Relaxed structures from a DFT study of these cases:
- As in place of one Si atom in the top plane of the Si-terminated PtSi(011) surface; axes b < a < c
- As in place of one Si atom 1.9 Å below the Si-terminated PtSi(011) surface; axes b < a < c
- As in place of one Si atom 3.1 Å below the Si-terminated PtSi(011) surface; axes b < a < c
- As in place of one Si atom 5.1 Å below the Si-terminated PtSi(011) surface; axes b < a < c

They can include metastable forms, forms that only their symmetry keeps from distorting, and reference structures, such as a clean host or a free molecule. Many lattices were held, and may come from another functional. Learned potentials proposed many of the starting structures, and made any amorphous part.

A slab (1 As, 32 Pt and 31 Si atoms), relaxed in rev-vdW-DF2 with the first 20 atoms held:
64
Lattice="8.9815 0 0 -1.863 8.7861 0 0 0 24.9" pbc="T T F"
Si 0.197 2.176 5.5
Si 5.962 3.749 5.5
Si 3.756 6.569 5.5
Si 0.54 8.143 5.5
Pt 2.426 1.629 6.359
Pt 6.959 1.682 6.359
Pt 5.985 6.022 6.359
Pt 1.537 6.075 6.359
Pt -0.69 4.241 6.709
Pt 3.758 4.189 6.709
Pt -1.664 8.582 6.709
Pt 2.869 8.634 6.709
Si 4.755 2.121 7.567
Si 1.539 3.695 7.567
Si -0.667 6.514 7.567
Si 5.098 8.088 7.567
Si 1.659 0.991 8.597
Si 7.425 2.565 8.597
Si 5.218 5.384 8.597
Si 2.002 6.958 8.597
Pt 3.856 0.461 9.513
Pt 8.401 0.516 9.51
Pt 2.975 4.912 9.516
Pt 7.424 4.863 9.503
Pt 5.194 3.043 9.795
Pt 0.725 3.08 9.8
Pt -0.235 7.433 9.821
Pt 4.281 7.469 9.795
Si 6.17 0.956 10.622
Si 2.97 2.556 10.626
Si 0.748 5.35 10.645
Si 6.526 6.95 10.636
Si -0.137 1.416 11.735
Si 6.625 4.236 11.725
Si 3.418 5.824 11.734
Si 1.192 8.623 11.734
Pt -0.141 3.698 12.62
Pt 4.395 3.753 12.601
Pt 3.418 8.1 12.614
Pt -1.02 8.157 12.676
Pt 2.16 1.917 12.807
Pt 6.625 1.879 12.805
Pt 1.209 6.272 12.841
Pt 5.715 6.301 12.828
Si 4.406 1.456 13.715
Si 2.127 4.165 13.725
Si -1.018 5.832 13.73
Si 5.672 8.563 13.736
Si 7.998 3.154 14.92
Si 4.785 4.739 14.891
Si 2.586 7.548 14.918
Si 1.208 0.325 14.974
Pt 5.712 2.611 15.59
Pt 1.297 2.671 15.624
Pt 0.323 6.985 15.591
Pt 4.841 7.07 15.655
Pt 3.478 0.859 15.81
Pt 7.934 0.865 15.805
Pt 2.547 5.223 15.806
Pt 7.035 5.23 15.825
Si 5.717 0.327 16.773
Si 3.529 3.149 16.785
Si 0.302 4.736 16.762
As 7.096 7.518 16.996

A slab (1 As, 32 Pt and 31 Si atoms), relaxed in rev-vdW-DF2 with the first 20 atoms held:
64
Lattice="8.9815 0 0 -1.863 8.7861 0 0 0 24.9" pbc="T T F"
Si 0.197 2.176 5.5
Si 5.962 3.749 5.5
Si 3.756 6.569 5.5
Si 0.54 8.143 5.5
Pt 2.426 1.629 6.359
Pt 6.959 1.682 6.359
Pt 5.985 6.022 6.359
Pt 1.537 6.075 6.359
Pt -0.69 4.241 6.709
Pt 3.758 4.189 6.709
Pt -1.664 8.582 6.709
Pt 2.869 8.634 6.709
Si 4.755 2.121 7.567
Si 1.539 3.695 7.567
Si -0.667 6.514 7.567
Si 5.098 8.088 7.567
Si 1.659 0.991 8.597
Si 7.425 2.565 8.597
Si 5.218 5.384 8.597
Si 2.002 6.958 8.597
Pt 8.394 0.518 9.506
Pt 2.97 4.906 9.497
Pt 7.419 4.861 9.536
Pt 3.85 0.462 9.559
Pt -0.222 7.44 9.747
Pt 5.18 3.04 9.776
Pt 0.728 3.067 9.82
Pt 4.283 7.456 9.808
Si 6.158 0.953 10.601
Si 0.747 5.356 10.605
Si 6.546 6.976 10.649
Si 2.965 2.558 10.672
Si 6.608 4.236 11.74
Si 3.403 5.836 11.731
Si -0.156 1.396 11.764
Si 1.164 8.64 11.787
Pt 4.359 3.758 12.582
Pt -1.072 8.087 12.56
Pt 3.407 8.117 12.638
Pt -0.168 3.675 12.659
Pt 2.103 1.902 12.83
Pt 6.564 1.881 12.759
Pt 1.191 6.266 12.771
Pt 5.687 6.31 12.842
Si 4.328 1.453 13.742
Si 2.104 4.161 13.726
Si -1.024 5.834 13.688
Si 5.737 8.615 13.703
Si 4.79 4.816 14.844
Si 8.019 3.191 14.946
Si 2.572 7.646 14.939
Pt 0.306 6.986 15.436
Pt 5.678 2.692 15.514
Pt 1.287 2.729 15.73
Pt 4.83 7.121 15.658
Pt 7.869 0.925 15.775
Pt 2.585 5.289 15.769
Pt 7.037 5.267 15.823
Pt 3.473 0.911 15.928
Si 7.15 7.656 16.332
Si 5.714 0.412 16.744
Si 0.343 4.823 16.692
Si 3.618 3.285 16.801
As 1.349 0.658 17.3

A slab (1 As, 32 Pt and 31 Si atoms), relaxed in rev-vdW-DF2 with the first 20 atoms held:
64
Lattice="8.9815 0 0 -1.863 8.7861 0 0 0 24.9" pbc="T T F"
Si 0.197 2.176 5.5
Si 5.962 3.749 5.5
Si 3.756 6.569 5.5
Si 0.54 8.143 5.5
Pt 2.426 1.629 6.359
Pt 6.959 1.682 6.359
Pt 5.985 6.022 6.359
Pt 1.537 6.075 6.359
Pt -0.69 4.241 6.709
Pt 3.758 4.189 6.709
Pt -1.664 8.582 6.709
Pt 2.869 8.634 6.709
Si 4.755 2.121 7.567
Si 1.539 3.695 7.567
Si -0.667 6.514 7.567
Si 5.098 8.088 7.567
Si 1.659 0.991 8.597
Si 7.425 2.565 8.597
Si 5.218 5.384 8.597
Si 2.002 6.958 8.597
Pt 3.868 0.463 9.52
Pt 8.386 0.517 9.489
Pt 2.977 4.912 9.516
Pt 7.417 4.857 9.534
Pt 5.19 3.044 9.801
Pt 0.722 3.076 9.805
Pt -0.235 7.439 9.764
Pt 4.291 7.467 9.821
Si 6.167 0.957 10.635
Si 2.971 2.56 10.628
Si 0.743 5.354 10.623
Si 6.532 6.944 10.661
Si -0.148 1.429 11.722
Si 3.417 5.822 11.74
Si 1.191 8.618 11.735
Si 6.633 4.231 11.751
Pt -1.076 8.1 12.495
Pt 4.403 3.772 12.637
Pt -0.13 3.69 12.656
Pt 3.405 8.079 12.661
Pt 2.167 1.912 12.794
Pt 6.62 1.881 12.818
Pt 1.186 6.266 12.809
Pt 5.722 6.283 12.882
Si 4.406 1.461 13.749
Si 5.64 8.561 13.742
Si 2.123 4.169 13.751
Si -0.994 5.851 13.759
As 1.261 0.355 14.937
Si 4.801 4.741 14.923
Si 8.02 3.153 14.952
Si 2.583 7.555 14.96
Pt 5.742 2.634 15.63
Pt 1.318 2.739 15.735
Pt 0.347 6.933 15.683
Pt 4.86 7.066 15.682
Pt 7.909 0.849 15.84
Pt 2.574 5.239 15.831
Pt 3.552 0.892 15.903
Pt 7.048 5.249 15.853
Si 3.592 3.203 16.849
Si 0.314 4.74 16.843
Si 5.748 0.332 16.854
Si 7.036 7.511 16.867

A slab (1 As, 32 Pt and 31 Si atoms), relaxed in rev-vdW-DF2 with the first 20 atoms held:
64
Lattice="8.9815 0 0 -1.863 8.7861 0 0 0 24.9" pbc="T T F"
Si 0.197 2.176 5.5
Si 5.962 3.749 5.5
Si 3.756 6.569 5.5
Si 0.54 8.143 5.5
Pt 2.426 1.629 6.359
Pt 6.959 1.682 6.359
Pt 5.985 6.022 6.359
Pt 1.537 6.075 6.359
Pt -0.69 4.241 6.709
Pt 3.758 4.189 6.709
Pt -1.664 8.582 6.709
Pt 2.869 8.634 6.709
Si 4.755 2.121 7.567
Si 1.539 3.695 7.567
Si -0.667 6.514 7.567
Si 5.098 8.088 7.567
Si 1.659 0.991 8.597
Si 7.425 2.565 8.597
Si 5.218 5.384 8.597
Si 2.002 6.958 8.597
Pt 3.869 0.467 9.505
Pt 8.401 0.521 9.521
Pt 2.968 4.908 9.512
Pt 7.419 4.859 9.507
Pt 5.19 3.043 9.802
Pt 0.722 3.082 9.794
Pt -0.227 7.439 9.817
Pt 4.288 7.467 9.796
Si 6.156 0.946 10.646
Si 2.973 2.555 10.63
Si 0.74 5.35 10.649
Si 6.532 6.948 10.644
Si -0.132 1.425 11.734
Si 6.64 4.251 11.73
Si 3.424 5.813 11.728
Si 1.187 8.598 11.722
Pt -0.137 3.737 12.644
Pt 4.413 3.801 12.614
Pt 3.428 8.034 12.615
Pt -1.025 8.134 12.654
Pt 2.072 1.914 12.767
Pt 6.696 1.887 12.804
Pt 1.218 6.249 12.846
Pt 5.749 6.312 12.842
As 4.398 1.456 13.793
Si 2.135 4.143 13.757
Si -1.005 5.838 13.768
Si 5.672 8.555 13.75
Si 1.234 0.312 14.962
Si 7.976 3.102 14.953
Si 4.782 4.672 14.952
Si 2.553 7.493 14.971
Pt 1.287 2.632 15.641
Pt 4.841 7.025 15.643
Pt 0.288 6.958 15.658
Pt 7.943 0.797 15.848
Pt 5.734 2.58 15.79
Pt 2.531 5.183 15.86
Pt 7.033 5.21 15.853
Pt 3.456 0.802 16.02
Si 5.721 0.25 16.837
Si 0.293 4.673 16.803
Si 7.069 7.506 16.816
Si 3.494 3.119 16.874

A slab (1 As, 32 Pt and 31 Si atoms), relaxed in rev-vdW-DF2 with the first 20 atoms held:
64
Lattice="8.9815 0 0 -1.863 8.7861 0 0 0 24.9" pbc="T T F"
Si 0.197 2.176 5.5
Si 5.962 3.749 5.5
Si 3.756 6.569 5.5
Si 0.54 8.143 5.5
Pt 2.426 1.629 6.359
Pt 6.959 1.682 6.359
Pt 5.985 6.022 6.359
Pt 1.537 6.075 6.359
Pt -0.69 4.241 6.709
Pt 3.758 4.189 6.709
Pt -1.664 8.582 6.709
Pt 2.869 8.634 6.709
Si 4.755 2.121 7.567
Si 1.539 3.695 7.567
Si -0.667 6.514 7.567
Si 5.098 8.088 7.567
Si 1.659 0.991 8.597
Si 7.425 2.565 8.597
Si 5.218 5.384 8.597
Si 2.002 6.958 8.597
Pt 3.897 0.527 9.406
Pt 8.404 0.518 9.526
Pt 7.415 4.846 9.525
Pt 2.981 4.92 9.529
Pt 0.727 3.082 9.804
Pt 5.21 3.053 9.827
Pt -0.247 7.422 9.764
Pt 4.29 7.483 9.808
Si 6.178 0.955 10.648
Si 2.977 2.591 10.632
Si 6.525 6.936 10.649
Si 0.74 5.354 10.664
Si 6.631 4.218 11.747
As 1.214 8.595 11.733
Si -0.134 1.409 11.756
Si 3.432 5.818 11.756
Pt -0.15 3.678 12.644
Pt 4.407 3.76 12.664
Pt -1.08 8.143 12.723
Pt 3.506 8.065 12.704
Pt 2.161 1.95 12.837
Pt 6.633 1.87 12.844
Pt 5.742 6.264 12.848
Pt 1.225 6.208 12.897
Si 4.428 1.469 13.787
Si 2.134 4.143 13.785
Si -1.006 5.808 13.778
Si 5.677 8.542 13.789
Si 1.225 0.313 14.987
Si 7.993 3.114 14.956
Si 4.784 4.702 14.963
Si 2.571 7.508 14.971
Pt 1.29 2.647 15.672
Pt 5.722 2.572 15.672
Pt 0.296 6.957 15.673
Pt 4.857 7.034 15.68
Pt 3.476 0.825 15.858
Pt 7.95 0.81 15.872
Pt 2.533 5.199 15.868
Pt 7.036 5.211 15.864
Si 5.716 0.295 16.838
Si 3.517 3.117 16.838
Si 0.295 4.685 16.836
Si 7.078 7.507 16.837
